Relaxed structures: Ia-3 In2O3(110) on P42/nmc HfO2(100)

1 cell of In2O3(110) on 4 of HfO2(100), with [1-1-1] along [021]; the film is strained by +1.5% and −0.7% in the plane and −0.3% along its normal. The learned potential PET-MAD placed the film on the substrate, for up to three pairs of terminations. DFT then relaxed up to 6 Å on each side of the interface, with the rest of the substrate held and the rest of the film rigid, and the same atoms of each slab alone.

The strained slab of Ia-3 In2O3(110) alone (48 In and 72 O atoms), relaxed in r2SCAN+rVV10:
120
Lattice="7.1284 5.1523 0 -7.1284 5.1523 0 0 0 33.6" pbc="T T F"
O -3.424 3.99 6.748
O -0.079 3.992 6.806
In 1.477 5.379 7.05
O 3.43 6.1 6.953
O 0.133 9.8 6.955
In -1.786 5.306 7.172
In 5.345 5.307 7.167
In -5.024 5.273 7.346
O -3.416 6.683 7.304
O -0.106 6.703 7.286
In -3.346 2.713 8.467
O 5.088 3.831 8.643
O -1.5 1.544 8.714
In -0.006 8.227 8.732
In 0.011 3.077 8.813
O 1.899 4.275 8.752
O 1.445 1.509 8.961
O -5.122 3.817 8.979
In 3.34 2.667 9.056
O -1.843 4.257 9.056
O 0.104 6.666 10.253
O 3.392 6.73 10.297
In 5.092 5.294 10.383
In -5.364 5.286 10.611
In 1.794 5.291 10.646
O -3.407 6.268 10.555
O -0.179 9.45 10.65
O 0.186 3.866 10.892
O 3.499 3.925 10.938
In -1.526 5.299 10.863
In 0.237 7.875 12.146
O 1.518 1.579 12.216
O 5.407 6.293 12.22
O -5.029 3.936 12.286
In -3.567 7.532 12.386
In 3.561 7.531 12.386
O -2.105 3.94 12.486
O 1.717 6.295 12.55
In -0.243 2.72 12.626
O -1.523 6.732 12.556
O 3.658 3.939 13.85
In -5.593 5.295 13.934
O -0.171 9.012 13.912
O 0.16 4.3 14.111
In -1.783 5.298 14.175
In 5.343 5.297 14.175
O -3.73 6.295 14.241
In 2.023 5.301 14.416
O 3.731 6.737 14.439
O -0.102 1.506 14.501
In -3.327 7.876 15.723
O -2.044 3.863 15.793
O -5.287 4.3 15.8
O -1.466 6.658 15.864
In 0.001 3.063 15.965
In -0.002 8.216 15.965
O 2.042 3.864 16.134
O 5.279 4.302 16.128
O 1.46 6.659 16.064
In 3.324 7.872 16.205
O 0.094 1.506 17.43
In -2.028 5.298 17.51
O -3.737 6.738 17.489
O 3.726 6.291 17.688
O -0.166 4.303 17.82
In -5.348 5.298 17.754
In 1.78 5.297 17.754
In 5.589 5.296 17.995
O 0.171 9.011 18.019
O -3.663 3.937 18.078
In 0.237 2.723 19.303
O 2.1 3.936 19.442
O -1.721 6.293 19.377
O 1.518 6.732 19.373
In -3.567 7.531 19.543
In 3.562 7.532 19.543
O 5.024 3.94 19.643
O -1.523 1.58 19.713
O -5.412 6.295 19.707
In -0.243 7.872 19.783
O -3.47 3.939 21.006
O -0.17 3.86 21.069
In 1.536 5.295 21.091
In -1.785 5.297 21.332
In 5.345 5.298 21.332
O 0.16 9.452 21.268
O 3.399 6.295 21.398
In -5.106 5.301 21.573
O -3.398 6.737 21.596
O -0.102 6.658 21.658
In -3.316 2.735 22.848
O 1.865 4.287 22.941
O -1.436 1.498 23.007
O 5.071 3.849 22.951
In 0.006 3.062 23.074
In 0.002 8.214 23.112
O 1.463 1.492 23.268
In 3.312 2.708 23.338
O -5.092 3.862 23.286
O -1.844 4.3 23.287
O 3.395 6.672 24.518
O 0.051 6.61 24.559
In 5.097 5.274 24.66
O -3.418 6.225 24.817
In 1.786 5.29 24.915
In -5.363 5.263 24.984
O -0.178 9.456 24.964
O 0.202 3.857 25.099
In -1.547 5.271 25.219
O 3.463 3.93 25.259
In 0.312 7.791 26.383
O -5.094 3.854 26.527
In 3.535 7.529 26.511
In -0.336 2.523 26.603
O 5.309 6.237 26.556
In -3.552 7.468 26.553
O 1.582 1.706 26.655
O -2.008 3.818 26.721
O 1.802 6.278 26.821
O -1.58 7 26.856

The interface (44 Hf, 48 In and 160 O atoms), relaxed in r2SCAN+rVV10:
252
Lattice="7.1284 5.1523 0 -7.1284 5.1523 0 0 0 53.76" pbc="T T F"
O -5.346 6.063 6.985
O -1.782 6.063 6.985
O 1.782 6.063 6.985
O 5.346 6.063 6.985
O -1.783 3.343 7.051
O 1.781 3.343 7.051
O -1.783 8.495 7.051
O 1.781 8.495 7.051
Hf -0.001 2.046 7.325
Hf -3.565 7.199 7.325
Hf -0.001 7.199 7.325
Hf 3.564 7.199 7.325
Hf -5.346 4.676 8.59
Hf -1.782 4.676 8.59
Hf 1.782 4.676 8.59
Hf 5.347 4.676 8.59
O 0.001 0.693 8.837
O -3.563 5.846 8.837
O 0.001 5.846 8.837
O 3.565 5.846 8.837
O -3.565 3.313 8.884
O -0.001 3.313 8.884
O 3.563 3.313 8.884
O -0.001 8.465 8.884
O -5.348 4.135 10.65
O -1.784 4.135 10.65
O 1.78 4.135 10.65
O 5.345 4.135 10.65
O -1.782 1.568 10.806
O 1.783 1.568 10.806
Hf 0.002 2.522 10.817
O -1.782 6.72 10.806
O 1.783 6.72 10.806
Hf -3.562 7.675 10.817
Hf 0.002 7.675 10.817
Hf 3.566 7.675 10.817
O 0 1.038 12.49
O -3.564 3.615 12.49
O 0 3.615 12.49
O 3.564 3.615 12.49
Hf -5.346 5.152 12.49
Hf -1.782 5.152 12.49
Hf 1.782 5.152 12.49
Hf 5.346 5.152 12.49
O -3.564 6.191 12.49
O 0 6.191 12.49
O 3.564 6.191 12.49
O 0 8.767 12.49
O -1.782 1.538 14.272
O 1.782 1.538 14.272
Hf -3.564 2.576 14.272
Hf 0 2.576 14.272
Hf 3.564 2.576 14.272
O -5.346 4.114 14.272
O -1.782 4.114 14.272
O 1.782 4.114 14.272
O 5.346 4.114 14.272
O -1.782 6.69 14.272
O 1.782 6.69 14.272
Hf 0 7.729 14.272
O 0 1.038 16.054
O -3.564 3.615 16.054
O 0 3.615 16.054
O 3.564 3.615 16.054
Hf -5.346 5.152 16.054
Hf -1.782 5.152 16.054
Hf 1.782 5.152 16.054
Hf 5.346 5.152 16.054
O -3.564 6.191 16.054
O 0 6.191 16.054
O 3.564 6.191 16.054
O 0 8.767 16.054
O -1.782 1.538 17.836
O 1.782 1.538 17.836
Hf -3.564 2.576 17.836
Hf 0 2.576 17.836
Hf 3.564 2.576 17.836
O -5.346 4.114 17.836
O -1.782 4.114 17.836
O 1.782 4.114 17.836
O 5.346 4.114 17.836
O -1.782 6.69 17.836
O 1.782 6.69 17.836
Hf 0 7.729 17.836
O 0 1.038 19.618
O -3.564 3.615 19.618
O 0 3.615 19.618
O 3.564 3.615 19.618
Hf -5.346 5.152 19.618
Hf -1.782 5.152 19.618
Hf 1.782 5.152 19.618
Hf 5.346 5.152 19.618
O -3.564 6.191 19.618
O 0 6.191 19.618
O 3.564 6.191 19.618
O 0 8.767 19.618
O 1.807 1.547 21.401
Hf 0.023 2.576 21.406
O -5.297 4.118 21.438
O -1.777 4.128 21.416
O 1.752 4.12 21.413
O 5.315 4.139 21.354
O -1.784 6.685 21.374
O 1.755 6.705 21.38
Hf -3.529 7.729 21.37
Hf -0.034 7.718 21.364
Hf 3.551 7.724 21.42
O -1.768 1.54 21.501
O 3.638 3.598 23.142
O -0.146 8.764 23.111
O -3.475 3.589 23.234
O -0.031 3.57 23.207
Hf -5.268 5.099 23.242
Hf 1.728 5.081 23.217
Hf 5.344 5.164 23.226
O 3.434 6.172 23.234
O 0.143 1.012 23.321
Hf -1.761 4.994 23.3
O -3.507 6.186 23.297
O -0.037 6.181 23.26
O -1.796 1.524 24.699
O 1.674 9.04 24.825
O 1.856 3.883 24.86
Hf -3.522 7.709 24.907
Hf -0.037 7.737 24.863
Hf 0.021 2.445 25.04
O -1.677 3.903 25.049
O 5.309 4 24.96
Hf 3.532 7.636 25.022
O 1.666 6.529 25.201
O -5.196 6.519 25.298
O -1.783 6.54 25.298
O -3.728 3.875 26.698
In 1.993 4.985 26.714
O 3.808 6.287 26.822
O 0.009 8.524 26.776
O -0.25 1.093 26.862
O 3.536 3.413 26.919
O 0.213 3.787 26.901
In -1.759 4.82 26.89
In 5.345 4.794 26.919
In -5.552 5.007 26.898
O -1.685 6.292 28.326
O 1.558 6.148 28.414
In 3.322 7.644 28.43
O 1.965 1.437 28.51
In 0.02 2.438 28.582
O -1.919 3.472 28.706
In -0.002 7.65 28.699
In -3.346 7.626 28.848
O 1.694 8.988 28.918
O -1.651 9.073 28.91
O -0.268 1.03 30.218
In -1.547 5.03 30.176
O 0.327 3.808 30.294
O 3.618 6.617 30.257
In -5.344 5.39 30.378
In 1.77 5.367 30.431
O 3.23 3.819 30.506
O -3.301 6.188 30.572
O -0.089 6.609 30.597
In 5.097 5.048 30.664
In -0.248 2.468 31.946
O -5.254 3.824 31.862
O -1.954 3.902 31.924
O -1.623 8.615 32.123
In -3.567 7.617 32.187
In 3.56 7.618 32.187
O 1.615 1.468 32.253
In 0.239 7.614 32.428
O 1.947 6.178 32.451
O 5.243 6.257 32.514
In -5.111 5.039 33.736
O 0.058 3.462 33.812
O 3.301 3.9 33.806
O -3.25 6.257 33.876
In -1.786 4.699 33.977
In 5.346 4.7 33.977
O -3.633 3.46 34.141
O -0.323 6.256 34.077
O 0.258 9.051 34.147
In 1.54 5.043 34.217
O 5.439 6.257 35.442
In 3.317 2.465 35.523
O -5.521 6.177 35.501
O 1.942 6.624 35.7
In -0.003 2.465 35.766
In -0.003 7.618 35.766
O -1.949 8.612 35.832
In -3.323 2.467 36.008
O -1.612 3.905 36.032
O 1.682 3.826 36.09
In 5.582 5.04 37.315
O -0.265 6.183 37.385
O -3.505 6.622 37.389
O 0.316 8.979 37.455
In -5.351 5.384 37.555
In 1.778 5.383 37.555
O -0.067 1.468 37.719
O -3.889 3.823 37.655
O 3.822 6.183 37.725
In -2.026 5.043 37.795
O 1.875 3.824 39.019
O 5.174 3.902 39.081
In -0.248 7.62 39.103
O -1.623 3.463 39.28
In -3.569 7.618 39.344
In 3.562 7.617 39.344
O 1.615 6.62 39.41
In 0.239 2.462 39.585
O -5.181 6.178 39.608
O -1.885 6.257 39.67
In 2.018 5.039 40.892
O -3.828 3.9 40.962
O 3.878 6.257 41.033
O 0.058 8.615 40.969
In -1.783 4.7 41.134
In 5.343 4.699 41.134
O -0.323 1.104 41.234
O 3.496 3.46 41.297
O 0.258 3.899 41.304
In -5.588 5.043 41.374
O -1.726 6.245 42.585
O 1.586 6.184 42.631
In 3.301 7.618 42.654
O 1.952 1.465 42.872
In 0.011 2.452 42.908
In -0.019 7.61 42.871
O -1.946 3.435 42.972
In -3.318 7.614 43.136
O -1.616 9.05 43.221
O 1.674 8.981 43.272
O -0.227 0.981 44.544
In -1.566 4.987 44.466
O 3.62 6.576 44.465
O 0.329 3.83 44.561
In 1.765 5.397 44.707
O 3.276 3.864 44.8
In -5.345 5.39 44.789
O -0.124 6.592 44.768
O -3.315 6.144 44.876
In 5.123 5.034 45.05
In -0.327 2.447 46.18
O -1.925 3.864 46.237
O -5.238 3.878 46.255
In 3.564 7.632 46.347
In -3.569 7.625 46.362
In 0.304 7.703 46.471
O 1.647 1.808 46.56
O -1.657 8.428 46.557
O 1.856 6.307 46.717
O 5.199 6.316 46.777

The strained slab of Ia-3 In2O3(110) alone (48 In and 72 O atoms), relaxed in r2SCAN+rVV10:
120
Lattice="7.1284 5.1523 0 -7.1284 5.1523 0 0 0 33.6" pbc="T T F"
O -3.776 4.164 6.745
O -0.03 8.595 6.785
O 0.193 4.016 6.939
O 3.785 6.125 6.888
In 2.107 4.829 7.001
O -0.268 1.011 7.089
O 3.588 3.4 7.054
In -1.804 4.621 7.061
In 5.366 4.687 7.086
In -5.669 4.95 7.226
O -1.69 6.238 8.342
In 3.316 7.582 8.377
O 1.565 6.163 8.497
O 1.954 1.459 8.639
In 0.013 2.422 8.619
In -0.014 7.601 8.685
O -1.94 3.385 8.786
In -3.324 7.585 8.944
O 1.721 8.923 9.045
O -1.624 8.984 9.082
O -0.265 1.022 10.316
O 0.313 3.805 10.332
In -1.536 5.021 10.262
O 3.614 6.617 10.31
In -5.355 5.375 10.487
In 1.77 5.375 10.521
O 3.211 3.811 10.597
In 5.088 5.048 10.749
O -3.293 6.161 10.651
O -0.09 6.599 10.659
O -5.255 3.815 11.941
In -0.249 2.459 12.025
O -1.955 3.894 12.003
O -1.624 8.607 12.202
O 1.614 1.459 12.332
In -3.568 7.609 12.266
In 3.559 7.609 12.266
O 1.946 6.17 12.53
In 0.238 7.606 12.507
O 5.242 6.248 12.592
In -5.112 5.031 13.815
O 0.057 3.454 13.891
O 3.3 3.891 13.884
O -3.251 6.249 13.955
In -1.787 4.691 14.056
In 5.345 4.691 14.056
O -3.634 3.452 14.22
O -0.324 6.248 14.156
O 0.257 9.042 14.226
In 1.539 5.034 14.296
O 5.438 6.248 15.521
In 3.316 2.456 15.602
O -5.522 6.169 15.58
In -0.004 2.456 15.845
O 1.941 6.615 15.779
In -0.004 7.609 15.845
O -1.95 8.604 15.911
In -3.324 2.458 16.087
O -1.613 3.896 16.111
O 1.681 3.817 16.169
In 5.581 5.032 17.394
O -0.266 6.175 17.464
O -3.506 6.613 17.468
O 0.315 8.97 17.534
In -5.352 5.376 17.634
In 1.777 5.375 17.634
O -3.889 3.814 17.734
O -0.068 1.459 17.798
O 3.821 6.174 17.804
In -2.027 5.035 17.875
O 1.874 3.815 19.098
O 5.173 3.894 19.16
In -0.249 7.611 19.182
O -1.624 3.454 19.359
In -3.57 7.609 19.423
In 3.561 7.609 19.423
O 1.614 6.611 19.489
In 0.238 2.453 19.664
O -5.182 6.17 19.687
O -1.886 6.248 19.75
O -3.829 3.891 21.041
In 2.017 5.031 20.971
O 0.057 8.606 21.048
O 3.878 6.249 21.112
In -1.784 4.691 21.213
In 5.342 4.691 21.213
O -0.324 1.095 21.313
O 3.495 3.452 21.377
O 0.257 3.89 21.383
In -5.589 5.034 21.453
O -1.727 6.236 22.664
O 1.586 6.175 22.71
In 3.3 7.609 22.733
O 1.951 1.456 22.951
In 0.01 2.443 22.987
In -0.02 7.602 22.95
O -1.947 3.426 23.051
In -3.319 7.606 23.215
O -1.617 9.042 23.3
O 1.673 8.973 23.35
In -1.567 4.979 24.545
O 3.619 6.567 24.544
O -0.228 0.973 24.623
O 0.328 3.821 24.64
In 1.764 5.389 24.786
O -0.124 6.583 24.847
O 3.275 3.855 24.879
In -5.346 5.382 24.868
O -3.316 6.136 24.954
In 5.122 5.026 25.129
In -0.328 2.438 26.259
O -5.239 3.869 26.334
O -1.925 3.856 26.316
In -3.57 7.617 26.441
In 3.563 7.623 26.426
In 0.303 7.694 26.55
O 1.646 1.8 26.639
O -1.658 8.419 26.636
O 1.855 6.299 26.796
O 5.198 6.307 26.856
